Relaxed structures: Fd-3m Si(100) on Cmc21 Bi2SiO5(100)

2 cells of Si(100) on 1 of Bi2SiO5(100), with [010] along [001]; the film is strained by +0.7% and −2.2% in the plane and +0.8% along its normal. The learned potential PET-MAD placed the film on the substrate, for up to three pairs of terminations. DFT then relaxed up to 6 Å on each side of the interface, with the rest of the substrate held and the rest of the film rigid, and the same atoms of each slab alone.

The interface (Bi12H4O30Si40), relaxed in r2SCAN+rVV10:
86
Lattice="5.3101 0 0 0 5.467 0 0 0 60.48" pbc="T T F"
O 4.332 0.545 6.6
O 1.677 4.925 6.6
Bi 2.576 0.997 7.589
Bi 5.229 4.471 7.587
O 0.497 0.622 9.024
O 3.154 4.851 9.027
O 4.14 2.574 9.931
O 1.484 2.9 9.931
Si 0.269 1.761 10.142
Si 2.924 3.71 10.143
O 0.339 1.185 11.649
O 2.995 4.289 11.646
Bi 2.676 1.211 12.661
Bi 0.021 4.256 12.661
O 4.106 0.052 13.944
O 1.451 5.415 13.944
O 1.451 2.681 13.956
O 4.106 2.786 13.956
Bi 0.021 1.523 15.239
Bi 2.676 3.944 15.239
O 3.047 1.783 16.344
O 0.392 3.684 16.344
O 1.522 0.13 17.734
Si 2.939 0.979 17.734
Si 0.284 4.488 17.734
O 4.177 5.337 17.734
O 3.047 1.783 19.123
O 0.392 3.684 19.123
Bi 0.021 1.523 20.229
Bi 2.676 3.944 20.229
O 4.106 0.052 21.523
O 1.451 2.681 21.511
O 4.106 2.786 21.511
O 1.451 5.415 21.523
Bi 2.676 1.211 22.806
Bi 0.021 4.256 22.806
O 3.079 4.478 23.838
O 0.296 0.925 23.982
O 1.547 2.833 25.187
Si 0.265 1.806 25.323
Si 2.914 3.75 25.262
O 4.154 2.643 25.409
O 2.814 4.654 26.565
O 0.479 1.084 26.772
Bi 2.525 1.083 27.611
Bi 0.549 3.427 28.408
O 1.789 5.234 29.262
O 3.637 1.265 30.176
Si 2.473 0.189 30.714
Si 4.756 2.43 30.682
Si 3.576 3.997 31.979
Si 0.921 1.289 32.079
Si 2.235 2.688 33.408
Si 4.905 5.347 33.394
Si 3.57 1.28 34.744
Si 0.907 4.015 34.789
Si 4.893 2.648 36.135
Si 2.238 5.382 36.135
Si 0.91 1.281 37.503
Si 3.565 4.015 37.503
Si 2.238 2.648 38.871
Si 4.893 5.382 38.871
Si 3.565 1.281 40.239
Si 0.91 4.015 40.239
Si 4.893 2.648 41.607
Si 2.238 5.382 41.607
Si 0.91 1.281 42.975
Si 3.565 4.015 42.975
Si 2.238 2.648 44.343
Si 4.893 5.382 44.343
Si 3.565 1.281 45.711
Si 0.91 4.015 45.711
Si 4.893 2.648 47.079
Si 2.238 5.382 47.079
Si 0.912 1.283 48.443
Si 3.567 4.016 48.443
Si 2.257 2.634 49.808
Si 4.912 5.367 49.808
Si 3.588 1.267 51.173
Si 0.933 4 51.173
Si 2.026 0.13 52.474
Si 4.681 2.863 52.474
H 0.964 1.144 52.693
H 3.619 3.877 52.693
H 5.089 2.494 53.852
H 2.434 5.227 53.852

The strained slab of Fd-3m Si(100) alone (H4Si34), relaxed in r2SCAN+rVV10:
38
Lattice="5.3101 0 0 0 5.467 0 0 0 36" pbc="T T F"
Si 5.284 3.151 6.227
Si 1.518 4.751 6.864
Si 0.84 1.405 7.583
Si 3.598 4.011 7.635
Si 4.834 0.003 9.002
Si 2.295 2.592 9.011
Si 0.92 4.04 10.322
Si 3.577 1.31 10.454
Si 4.898 2.68 11.758
Si 2.243 5.413 11.758
Si 0.915 1.313 13.126
Si 3.571 4.046 13.126
Si 2.243 2.68 14.494
Si 4.898 5.413 14.494
Si 3.571 1.313 15.862
Si 0.915 4.046 15.862
Si 4.898 2.68 17.23
Si 2.243 5.413 17.23
Si 0.915 1.313 18.598
Si 3.571 4.046 18.598
Si 2.243 2.68 19.966
Si 4.898 5.413 19.966
Si 3.571 1.313 21.334
Si 0.915 4.046 21.334
Si 4.898 2.68 22.702
Si 2.243 5.413 22.702
Si 0.917 1.314 24.065
Si 3.572 4.048 24.065
Si 2.263 2.666 25.431
Si 4.918 5.399 25.431
Si 3.593 1.298 26.796
Si 0.938 4.032 26.796
Si 2.031 0.161 28.096
Si 4.686 2.895 28.096
H 0.969 1.175 28.316
H 3.624 3.909 28.316
H 5.094 2.525 29.475
H 2.439 5.259 29.475
